Relaxed structures from a DFT study of interstitial H at the Σ7 (321)[-111] symmetric tilt grain boundary in CsCl-type RuAl

They can include metastable forms and reference structures, such as a clean host or a free molecule. Learned potentials proposed many of the starting structures, and made any amorphous part.

A periodic cell (Al90HRu90), relaxed in r2SCAN with the first 24 atoms held:
181
Lattice="8.6113 -6.4441 0 6.889 6.4441 0 0 0 24.3946" pbc="T T T"
Ru 3.424 -1.049 1.202
Ru 8.591 -1.049 1.202
Ru 13.757 -1.049 1.202
Al 6.037 -1.088 1.291
Al 11.203 -1.088 1.291
Al 7.759 5.356 1.291
Al 5.936 -0.895 22.916
Al 11.103 -0.895 22.916
Al 7.659 5.549 22.916
Ru 3.324 -0.909 22.984
Ru 8.491 -0.909 22.984
Ru 13.658 -0.909 22.984
Al 4.276 -3.051 24.081
Al 9.443 -3.051 24.081
Al 5.999 3.393 24.081
Ru 6.864 -3.088 24.207
Ru 12.03 -3.088 24.207
Ru 8.586 3.356 24.207
Al 7.646 -5.486 24.324
Al 4.201 0.958 24.324
Al 9.368 0.958 24.324
Ru 1.652 1.001 24.379
Ru 6.818 1.001 24.379
Ru 11.985 1.001 24.379
Ru 8.755 -5.132 2.073
Ru 5.311 1.312 2.075
Ru 10.477 1.313 2.074
Al 2.761 1.309 2.182
Al 7.928 1.308 2.182
Al 13.094 1.308 2.181
Ru 5.095 -2.881 2.704
Ru 10.263 -2.88 2.704
Ru 6.818 3.563 2.705
Al 7.684 -2.849 2.758
Al 4.239 3.595 2.759
Al 9.406 3.595 2.758
Ru 1.736 -0.545 3.618
Al 4.33 -0.547 3.63
Ru 6.903 -0.545 3.62
Al 9.498 -0.546 3.631
Ru 12.069 -0.545 3.619
Al 14.663 -0.547 3.629
Ru 6.955 -4.662 4.456
Al 9.545 -4.673 4.479
Ru 3.512 1.781 4.458
Al 6.103 1.772 4.484
Ru 8.679 1.782 4.459
Al 11.268 1.771 4.482
Ru 3.449 -2.382 5.175
Al 6.015 -2.39 5.157
Ru 8.616 -2.38 5.175
Al 11.183 -2.388 5.157
Ru 5.171 4.063 5.176
Al 7.738 4.055 5.159
Al 2.611 -0.081 6.004
Ru 5.197 -0.078 6.007
Al 7.781 -0.076 6.008
Ru 10.365 -0.077 6.009
Al 12.947 -0.076 6.006
Ru 6.918 6.366 6.004
Al 7.819 -4.21 6.85
Ru 10.39 -4.212 6.839
Ru 6.947 2.232 6.849
Ru 12.112 2.23 6.846
Al 4.377 2.236 6.853
Al 9.543 2.233 6.855
Al 4.313 -1.919 7.558
Ru 6.903 -1.929 7.565
Al 9.481 -1.916 7.559
Ru 12.071 -1.927 7.568
Al 6.037 4.528 7.561
Ru 8.626 4.51 7.57
Al 0.886 0.367 8.376
Ru 3.482 0.385 8.381
Al 6.06 0.369 8.389
Ru 8.651 0.387 8.395
Al 11.223 0.37 8.396
Ru 13.813 0.388 8.392
Al 6.153 -3.73 9.241
Al 11.316 -3.724 9.227
Ru 8.716 -3.733 9.263
Ru 5.274 2.711 9.275
Al 7.872 2.719 9.252
Ru 10.444 2.707 9.276
Al 2.533 -1.475 9.9
Al 7.697 -1.478 9.894
Al 12.861 -1.469 9.895
Ru 5.142 -1.502 9.968
Ru 10.301 -1.493 9.977
Ru 6.858 4.961 9.975
Al 7.821 -5.527 10.713
Ru 1.807 0.925 10.742
Al 4.414 0.881 10.671
Al 9.551 0.916 10.715
Ru 6.997 0.93 10.782
Ru 12.159 0.942 10.786
Al 9.47 -3.377 11.915
Al 6.054 3.066 11.918
Al 11.208 3.083 11.936
Ru 6.898 -3.344 12.028
Ru 3.464 3.134 12.033
Ru 8.621 3.099 12.026
Al 6.11 -0.94 12.124
Al 11.266 -0.916 12.126
H 2.91 1.438 12.103
Al 7.839 5.509 12.122
Ru 3.506 -0.97 12.169
Ru 8.657 -0.974 12.166
Ru 13.827 -0.98 12.169
Ru 1.738 1.043 13.444
Ru 6.929 1.049 13.403
Ru 12.091 1.056 13.405
Al 7.753 -5.364 13.493
Al 4.355 1.051 13.541
Al 9.483 1.073 13.492
Ru 5.041 -1.343 14.28
Ru 10.198 -1.336 14.274
Ru 6.756 5.123 14.269
Al 2.422 -1.315 14.375
Al 7.586 -1.317 14.376
Al 12.746 -1.313 14.376
Ru 8.684 -3.565 14.925
Ru 5.241 2.882 14.918
Ru 10.408 2.874 14.912
Al 6.104 -3.601 14.972
Al 11.268 -3.598 14.988
Al 7.822 2.847 14.962
Al 0.835 0.537 15.847
Ru 3.433 0.539 15.834
Al 6.009 0.539 15.834
Ru 8.601 0.541 15.822
Al 11.171 0.539 15.829
Ru 13.764 0.542 15.824
Al 4.238 -1.769 16.688
Ru 6.83 -1.779 16.665
Al 9.406 -1.767 16.689
Ru 11.997 -1.777 16.663
Al 5.963 4.679 16.685
Ru 8.551 4.661 16.66
Al 7.76 -4.054 17.367
Ru 10.327 -4.06 17.389
Al 4.318 2.393 17.366
Ru 6.884 2.384 17.378
Al 9.483 2.39 17.363
Ru 12.049 2.383 17.381
Ru 8.579 -6.361 18.218
Al 2.552 0.08 18.216
Ru 5.136 0.083 18.216
Al 7.721 0.084 18.212
Ru 10.303 0.084 18.214
Al 12.888 0.084 18.213
Ru 3.386 -2.225 19.052
Al 5.957 -2.228 19.055
Ru 8.553 -2.223 19.053
Al 11.124 -2.226 19.055
Ru 5.109 4.221 19.052
Al 7.679 4.217 19.053
Ru 6.874 -4.504 19.775
Al 9.462 -4.517 19.769
Ru 3.43 1.939 19.773
Al 6.019 1.928 19.765
Ru 8.596 1.94 19.773
Al 11.185 1.927 19.766
Ru 1.677 -0.377 20.597
Al 4.269 -0.36 20.598
Ru 6.844 -0.376 20.597
Al 9.436 -0.359 20.597
Ru 12.011 -0.376 20.597
Al 14.602 -0.359 20.599
Ru 5.055 -2.691 21.473
Al 7.625 -2.704 21.453
Ru 10.222 -2.691 21.473
Al 4.18 3.741 21.452
Al 9.347 3.74 21.453
Ru 6.778 3.753 21.472
Al 2.627 1.492 22.097
Al 7.794 1.492 22.098
Al 12.961 1.492 22.098
Ru 8.636 -4.942 22.18
Ru 5.192 1.502 22.178
Ru 10.358 1.502 22.179

A periodic cell (Al90HRu90), relaxed in r2SCAN with the first 24 atoms held:
181
Lattice="8.6113 -6.4441 0 6.889 6.4441 0 0 0 24.3946" pbc="T T T"
Ru 3.424 -1.049 1.202
Ru 8.591 -1.049 1.202
Ru 13.757 -1.049 1.202
Al 6.037 -1.088 1.291
Al 11.203 -1.088 1.291
Al 7.759 5.356 1.291
Al 5.936 -0.895 22.916
Al 11.103 -0.895 22.916
Al 7.659 5.549 22.916
Ru 3.324 -0.909 22.984
Ru 8.491 -0.909 22.984
Ru 13.658 -0.909 22.984
Al 4.276 -3.051 24.081
Al 9.443 -3.051 24.081
Al 5.999 3.393 24.081
Ru 6.864 -3.088 24.207
Ru 12.03 -3.088 24.207
Ru 8.586 3.356 24.207
Al 7.646 -5.486 24.324
Al 4.201 0.958 24.324
Al 9.368 0.958 24.324
Ru 1.652 1.001 24.379
Ru 6.818 1.001 24.379
Ru 11.985 1.001 24.379
Ru 8.757 -5.136 2.074
Ru 5.313 1.308 2.074
Ru 10.478 1.308 2.074
Al 2.763 1.304 2.182
Al 7.929 1.305 2.182
Al 13.095 1.304 2.179
Ru 5.1 -2.885 2.701
Ru 10.266 -2.886 2.701
Ru 6.822 3.559 2.703
Al 7.687 -2.853 2.755
Al 4.243 3.591 2.756
Al 9.409 3.591 2.756
Ru 1.741 -0.551 3.618
Al 4.335 -0.553 3.629
Ru 6.907 -0.55 3.619
Al 9.502 -0.552 3.629
Ru 12.074 -0.551 3.618
Al 14.668 -0.553 3.629
Ru 6.96 -4.67 4.45
Al 9.551 -4.681 4.48
Ru 3.518 1.774 4.455
Al 6.108 1.764 4.482
Ru 8.684 1.776 4.456
Al 11.273 1.764 4.479
Ru 3.455 -2.388 5.173
Al 6.021 -2.397 5.153
Ru 8.622 -2.387 5.17
Al 11.188 -2.397 5.154
Al 7.744 4.047 5.157
Ru 5.177 4.055 5.173
Al 2.62 -0.087 6.006
Ru 5.205 -0.086 6.007
Al 7.787 -0.085 6.005
Ru 10.371 -0.086 6.005
Al 12.953 -0.086 6.004
Ru 6.927 6.355 6.005
Al 7.821 -4.222 6.831
Ru 10.399 -4.224 6.84
Al 4.383 2.224 6.849
Ru 6.953 2.222 6.846
Al 9.549 2.226 6.849
Ru 12.118 2.223 6.84
Al 4.321 -1.927 7.559
Ru 6.907 -1.941 7.562
Al 9.486 -1.926 7.555
Ru 12.075 -1.942 7.562
Al 6.043 4.516 7.56
Ru 8.632 4.501 7.567
Al 0.902 0.356 8.387
Ru 3.495 0.375 8.389
Al 6.069 0.36 8.393
Ru 8.66 0.38 8.388
Al 11.24 0.367 8.386
Ru 13.827 0.376 8.386
Ru 8.709 -3.76 9.229
Al 6.149 -3.742 9.241
Al 11.316 -3.741 9.243
Al 7.876 2.704 9.25
Ru 5.279 2.694 9.264
Ru 10.45 2.696 9.266
Al 2.546 -1.498 9.894
Al 7.714 -1.494 9.882
Al 12.879 -1.486 9.886
Ru 5.149 -1.501 9.974
Ru 10.322 -1.486 9.957
Ru 6.871 4.945 9.973
Al 7.845 -5.55 10.707
Al 4.407 0.901 10.712
Al 9.569 0.908 10.71
Ru 1.85 0.891 10.766
Ru 7.013 0.909 10.782
Ru 12.177 0.917 10.783
Al 9.506 -3.372 11.673
Al 6.068 3.062 11.872
Al 11.239 3.069 11.897
Ru 6.939 -3.354 12.015
Ru 3.475 3.105 11.979
Ru 8.645 3.099 12.013
Al 6.116 -0.955 12.127
Al 11.27 -0.942 12.12
Al 7.832 5.498 12.13
Ru 3.497 -0.979 12.172
Ru 8.66 -0.976 12.151
Ru 13.823 -0.995 12.171
Ru 12.069 1.047 13.405
Ru 1.732 1.075 13.386
Ru 6.905 1.053 13.4
Al 7.733 -5.374 13.492
Al 4.288 1.093 13.489
Al 9.463 1.078 13.486
H 9.854 -3.002 13.883
Ru 5.026 -1.307 14.278
Ru 10.231 -1.288 14.293
Ru 6.747 5.129 14.279
Al 2.406 -1.293 14.375
Al 7.594 -1.301 14.375
Al 12.757 -1.297 14.392
Ru 8.646 -3.579 14.939
Ru 5.237 2.884 14.911
Ru 10.394 2.889 14.903
Al 6.071 -3.589 14.962
Al 11.286 -3.607 15.045
Al 7.816 2.854 14.959
Al 0.836 0.548 15.832
Ru 3.43 0.546 15.825
Al 6.002 0.551 15.833
Ru 8.593 0.555 15.824
Al 11.175 0.565 15.847
Ru 13.766 0.56 15.83
Al 4.231 -1.764 16.685
Ru 6.821 -1.772 16.657
Al 9.4 -1.761 16.689
Ru 11.995 -1.767 16.674
Al 5.955 4.686 16.689
Ru 8.544 4.673 16.658
Ru 10.319 -4.056 17.4
Al 7.75 -4.046 17.392
Al 4.315 2.397 17.372
Ru 6.878 2.393 17.38
Al 9.478 2.401 17.362
Ru 12.042 2.396 17.387
Ru 8.578 -6.355 18.217
Al 2.55 0.087 18.214
Ru 5.13 0.089 18.214
Al 7.713 0.089 18.211
Ru 10.295 0.092 18.216
Al 12.883 0.094 18.218
Ru 3.382 -2.218 19.052
Al 5.954 -2.219 19.055
Ru 8.549 -2.214 19.055
Al 11.12 -2.219 19.06
Ru 5.106 4.227 19.055
Al 7.676 4.223 19.054
Ru 6.866 -4.499 19.782
Al 9.455 -4.512 19.775
Ru 3.424 1.944 19.777
Al 6.013 1.932 19.765
Ru 8.59 1.945 19.773
Al 11.179 1.933 19.768
Ru 1.675 -0.372 20.599
Al 4.267 -0.355 20.598
Ru 6.841 -0.37 20.598
Al 9.434 -0.353 20.599
Ru 12.008 -0.371 20.599
Al 14.601 -0.354 20.599
Ru 5.052 -2.687 21.472
Al 7.622 -2.7 21.453
Ru 10.219 -2.687 21.474
Al 4.177 3.743 21.453
Al 9.344 3.743 21.452
Ru 6.774 3.756 21.472
Al 2.626 1.495 22.1
Al 7.793 1.496 22.099
Al 12.958 1.496 22.103
Ru 8.634 -4.939 22.182
Ru 5.191 1.505 22.179
Ru 10.356 1.506 22.18

A periodic cell (Al90HRu90), relaxed in r2SCAN with the first 24 atoms held:
181
Lattice="8.6113 -6.4441 0 6.889 6.4441 0 0 0 24.3946" pbc="T T T"
Ru 3.424 -1.049 1.202
Ru 8.591 -1.049 1.202
Ru 13.757 -1.049 1.202
Al 6.037 -1.088 1.291
Al 11.203 -1.088 1.291
Al 7.759 5.356 1.291
Al 5.936 -0.895 22.916
Al 11.103 -0.895 22.916
Al 7.659 5.549 22.916
Ru 3.324 -0.909 22.984
Ru 8.491 -0.909 22.984
Ru 13.658 -0.909 22.984
Al 4.276 -3.051 24.081
Al 9.443 -3.051 24.081
Al 5.999 3.393 24.081
Ru 6.864 -3.088 24.207
Ru 12.03 -3.088 24.207
Ru 8.586 3.356 24.207
Al 7.646 -5.486 24.324
Al 4.201 0.958 24.324
Al 9.368 0.958 24.324
Ru 1.652 1.001 24.379
Ru 6.818 1.001 24.379
Ru 11.985 1.001 24.379
Ru 8.756 -5.136 2.074
Ru 5.312 1.309 2.074
Ru 10.478 1.309 2.074
Al 2.761 1.304 2.183
Al 7.927 1.305 2.182
Al 13.094 1.304 2.182
Ru 5.098 -2.885 2.703
Ru 10.265 -2.885 2.703
Ru 6.82 3.56 2.704
Al 7.686 -2.853 2.756
Al 4.241 3.592 2.757
Al 9.408 3.592 2.757
Ru 1.738 -0.55 3.621
Al 4.332 -0.553 3.628
Ru 6.905 -0.551 3.619
Al 9.499 -0.552 3.63
Al 14.666 -0.552 3.631
Ru 12.071 -0.55 3.618
Ru 6.958 -4.668 4.456
Al 9.547 -4.68 4.481
Ru 3.515 1.774 4.458
Al 6.106 1.766 4.482
Ru 8.681 1.776 4.457
Al 11.27 1.765 4.482
Ru 3.451 -2.387 5.175
Al 6.017 -2.397 5.157
Ru 8.617 -2.387 5.174
Al 11.184 -2.395 5.155
Al 7.739 4.048 5.158
Ru 5.173 4.054 5.175
Al 2.615 -0.086 6.008
Ru 5.2 -0.085 6.006
Al 7.782 -0.084 6.007
Ru 10.365 -0.085 6.008
Al 12.946 -0.087 6
Ru 6.921 6.358 6.009
Al 7.821 -4.215 6.848
Ru 10.392 -4.219 6.841
Ru 6.949 2.223 6.847
Ru 12.114 2.223 6.845
Al 4.379 2.226 6.854
Al 9.544 2.226 6.851
Al 4.314 -1.925 7.561
Ru 6.902 -1.937 7.566
Al 9.48 -1.926 7.559
Ru 12.071 -1.94 7.567
Al 6.037 4.515 7.562
Ru 8.624 4.504 7.568
Al 0.891 0.364 8.389
Ru 3.482 0.381 8.391
Al 6.057 0.362 8.391
Ru 8.65 0.378 8.391
Al 11.224 0.361 8.39
Ru 13.811 0.376 8.376
Al 6.145 -3.736 9.246
Al 11.316 -3.737 9.24
Al 7.873 2.708 9.249
Ru 8.71 -3.74 9.262
Ru 5.278 2.697 9.274
Ru 10.441 2.694 9.269
Al 2.545 -1.492 9.892
Al 7.704 -1.487 9.895
Al 12.869 -1.486 9.896
Ru 5.144 -1.498 9.972
Ru 10.31 -1.498 9.971
Ru 6.861 4.949 9.979
Al 7.794 -5.549 10.674
Ru 1.844 0.894 10.739
Al 4.397 0.896 10.715
Al 9.556 0.896 10.711
Ru 7.001 0.917 10.78
Ru 12.154 0.914 10.78
Al 9.525 -3.349 11.876
Al 6.063 3.062 11.899
Al 11.229 3.06 11.893
Ru 6.923 -3.358 12.011
Ru 3.479 3.082 12.013
Ru 8.644 3.074 12.007
H 9.37 -5.326 12.071
Al 6.122 -0.953 12.125
Al 11.287 -0.959 12.127
Al 7.868 5.456 12.128
Ru 3.512 -0.998 12.178
Ru 8.664 -0.982 12.174
Ru 13.845 -0.987 12.177
Ru 12.08 1.047 13.4
Ru 6.925 1.05 13.399
Al 7.734 -5.355 13.516
Ru 1.781 1.027 13.459
Al 4.327 1.076 13.498
Al 9.481 1.072 13.495
Ru 5.037 -1.319 14.28
Ru 10.194 -1.328 14.278
Ru 6.749 5.135 14.27
Al 2.425 -1.31 14.392
Al 7.581 -1.307 14.382
Al 12.742 -1.307 14.382
Ru 8.678 -3.552 14.924
Ru 5.246 2.887 14.912
Ru 10.406 2.88 14.91
Al 6.095 -3.593 14.966
Al 11.268 -3.594 14.979
Al 7.822 2.851 14.96
Ru 8.599 0.549 15.824
Al 11.169 0.546 15.83
Ru 13.762 0.549 15.83
Al 0.839 0.553 15.838
Ru 3.435 0.552 15.833
Al 6.006 0.55 15.833
Al 4.235 -1.763 16.688
Ru 6.824 -1.773 16.665
Al 9.402 -1.761 16.692
Ru 11.993 -1.774 16.665
Al 5.957 4.681 16.688
Ru 8.545 4.668 16.664
Ru 10.327 -4.053 17.389
Al 7.761 -4.046 17.366
Al 4.32 2.398 17.365
Ru 6.885 2.389 17.379
Al 9.484 2.396 17.363
Ru 12.049 2.388 17.38
Ru 8.58 -6.357 18.214
Al 2.554 0.085 18.215
Ru 5.138 0.087 18.217
Al 7.722 0.088 18.213
Ru 10.303 0.088 18.214
Al 12.887 0.087 18.216
Ru 3.386 -2.221 19.053
Al 5.956 -2.226 19.056
Ru 8.552 -2.22 19.055
Al 11.123 -2.222 19.058
Ru 5.108 4.223 19.053
Al 7.678 4.22 19.056
Ru 6.874 -4.501 19.775
Al 9.462 -4.515 19.769
Ru 3.431 1.941 19.773
Al 6.021 1.931 19.766
Ru 8.597 1.942 19.774
Al 11.185 1.93 19.766
Ru 1.678 -0.374 20.597
Al 4.269 -0.358 20.6
Ru 6.846 -0.375 20.597
Al 9.438 -0.356 20.598
Ru 12.012 -0.374 20.598
Al 14.604 -0.356 20.597
Ru 5.056 -2.69 21.473
Al 7.625 -2.703 21.454
Ru 10.222 -2.69 21.473
Al 4.18 3.742 21.453
Al 9.347 3.742 21.452
Ru 6.777 3.755 21.473
Al 2.628 1.493 22.098
Al 7.795 1.494 22.098
Al 12.962 1.493 22.098
Ru 8.637 -4.941 22.18
Ru 5.193 1.504 22.179
Ru 10.359 1.504 22.179

A periodic cell (Al90HRu90), relaxed in r2SCAN with the first 24 atoms held:
181
Lattice="8.6113 -6.4441 0 6.889 6.4441 0 0 0 24.3946" pbc="T T T"
Ru 3.424 -1.049 1.202
Ru 8.591 -1.049 1.202
Ru 13.757 -1.049 1.202
Al 6.037 -1.088 1.291
Al 11.203 -1.088 1.291
Al 7.759 5.356 1.291
Al 5.936 -0.895 22.916
Al 11.103 -0.895 22.916
Al 7.659 5.549 22.916
Ru 3.324 -0.909 22.984
Ru 8.491 -0.909 22.984
Ru 13.658 -0.909 22.984
Al 4.276 -3.051 24.081
Al 9.443 -3.051 24.081
Al 5.999 3.393 24.081
Ru 6.864 -3.088 24.207
Ru 12.03 -3.088 24.207
Ru 8.586 3.356 24.207
Al 7.646 -5.486 24.324
Al 4.201 0.958 24.324
Al 9.368 0.958 24.324
Ru 1.652 1.001 24.379
Ru 6.818 1.001 24.379
Ru 11.985 1.001 24.379
Ru 8.752 -5.121 2.071
Ru 5.311 1.323 2.073
Ru 10.476 1.325 2.072
Al 2.759 1.319 2.179
Al 7.927 1.32 2.181
Al 13.092 1.32 2.18
Ru 5.089 -2.869 2.71
Ru 10.256 -2.869 2.707
Ru 6.81 3.574 2.71
Al 7.678 -2.839 2.761
Al 4.233 3.605 2.762
Al 9.399 3.605 2.763
Ru 1.731 -0.531 3.618
Al 4.326 -0.53 3.633
Ru 6.898 -0.53 3.619
Al 9.493 -0.529 3.631
Ru 12.065 -0.53 3.618
Al 14.66 -0.529 3.633
Al 9.536 -4.657 4.476
Ru 6.947 -4.644 4.459
Ru 3.503 1.798 4.456
Al 6.095 1.787 4.488
Ru 8.67 1.8 4.462
Al 11.261 1.787 4.483
Ru 3.44 -2.364 5.177
Al 6.008 -2.37 5.163
Ru 8.607 -2.36 5.174
Al 11.175 -2.37 5.158
Ru 5.164 4.082 5.175
Al 7.729 4.074 5.164
Al 2.606 -0.059 6.006
Ru 5.191 -0.057 6.012
Al 7.772 -0.054 6.011
Ru 10.357 -0.054 6.009
Al 12.94 -0.054 6.007
Ru 6.915 6.392 6.011
Ru 10.374 -4.194 6.835
Al 4.36 2.256 6.846
Ru 12.102 2.253 6.848
Al 7.81 -4.18 6.854
Ru 6.934 2.255 6.858
Al 9.532 2.259 6.861
Al 4.304 -1.894 7.556
Ru 6.896 -1.901 7.573
Al 9.471 -1.889 7.553
Ru 12.06 -1.903 7.566
Ru 8.615 4.54 7.575
Al 6.028 4.563 7.552
Al 0.881 0.401 8.407
Ru 3.471 0.412 8.391
Al 6.05 0.389 8.405
Ru 8.636 0.417 8.402
Al 11.209 0.399 8.393
Ru 13.811 0.426 8.393
Al 6.149 -3.699 9.239
Al 11.283 -3.709 9.199
Ru 8.715 -3.69 9.28
Ru 5.264 2.739 9.256
Al 7.867 2.747 9.258
Ru 10.438 2.74 9.285
Al 2.501 -1.441 9.901
Al 7.665 -1.429 9.902
Al 12.829 -1.402 9.868
Ru 5.115 -1.485 9.973
Ru 10.278 -1.466 9.976
Ru 6.818 4.983 9.979
Al 7.819 -5.465 10.712
Al 4.37 0.891 10.689
Al 9.528 0.953 10.717
Ru 1.82 0.988 10.81
Ru 6.964 1.002 10.819
Ru 12.137 0.988 10.79
H 4.592 2.892 10.92
Al 9.469 -3.349 12.001
Al 11.205 3.108 12.009
Ru 6.888 -3.325 12.068
Al 6.092 -0.923 12.118
Al 11.268 -0.905 12.115
Ru 13.82 -0.912 12.12
Ru 8.622 3.12 12.07
Al 7.82 5.533 12.124
Ru 3.474 -0.94 12.154
Ru 8.652 -0.94 12.15
Ru 3.443 3.133 12.176
Al 6.092 3.154 12.352
Ru 1.762 1.043 13.43
Ru 6.942 1.006 13.432
Ru 12.095 1.053 13.409
Al 7.771 -5.402 13.491
Al 4.333 1.035 13.51
Al 9.498 1.055 13.499
Ru 5.054 -1.369 14.274
Ru 10.218 -1.371 14.259
Al 12.783 -1.355 14.341
Ru 6.792 5.084 14.277
Al 7.606 -1.36 14.366
Al 2.442 -1.341 14.37
Ru 8.688 -3.605 14.922
Ru 5.23 2.833 14.943
Ru 10.412 2.848 14.924
Al 6.111 -3.619 14.973
Al 11.272 -3.618 14.988
Al 7.824 2.824 14.973
Al 0.842 0.509 15.839
Ru 3.436 0.516 15.832
Al 6.009 0.506 15.837
Ru 8.605 0.516 15.825
Al 11.175 0.507 15.823
Ru 13.766 0.515 15.815
Al 4.25 -1.788 16.685
Ru 6.841 -1.801 16.662
Al 9.419 -1.789 16.676
Ru 12.009 -1.795 16.652
Ru 8.562 4.642 16.663
Al 5.972 4.655 16.677
Al 7.763 -4.078 17.365
Ru 10.328 -4.081 17.384
Al 4.316 2.371 17.379
Ru 6.888 2.363 17.382
Al 9.488 2.369 17.367
Ru 12.053 2.362 17.379
Ru 8.585 -6.38 18.216
Al 2.558 0.065 18.215
Ru 5.142 0.064 18.218
Al 7.728 0.065 18.213
Ru 10.31 0.065 18.213
Al 12.894 0.066 18.208
Ru 8.56 -2.239 19.048
Al 11.131 -2.243 19.048
Ru 3.393 -2.24 19.053
Al 5.963 -2.244 19.053
Ru 5.115 4.208 19.05
Al 7.685 4.201 19.054
Ru 6.878 -4.518 19.773
Al 9.466 -4.53 19.767
Ru 3.433 1.926 19.777
Al 6.022 1.916 19.767
Ru 8.602 1.926 19.775
Al 11.191 1.914 19.766
Ru 1.681 -0.388 20.596
Al 4.273 -0.371 20.599
Ru 6.848 -0.387 20.596
Al 9.44 -0.372 20.597
Ru 12.015 -0.388 20.593
Al 14.606 -0.371 20.599
Ru 5.06 -2.699 21.474
Al 7.629 -2.71 21.452
Ru 10.226 -2.697 21.472
Al 4.184 3.735 21.452
Ru 6.782 3.745 21.474
Al 9.351 3.734 21.454
Al 2.627 1.486 22.098
Al 7.795 1.485 22.097
Al 12.962 1.484 22.096
Ru 8.637 -4.947 22.177
Ru 5.193 1.497 22.178
Ru 10.36 1.496 22.177
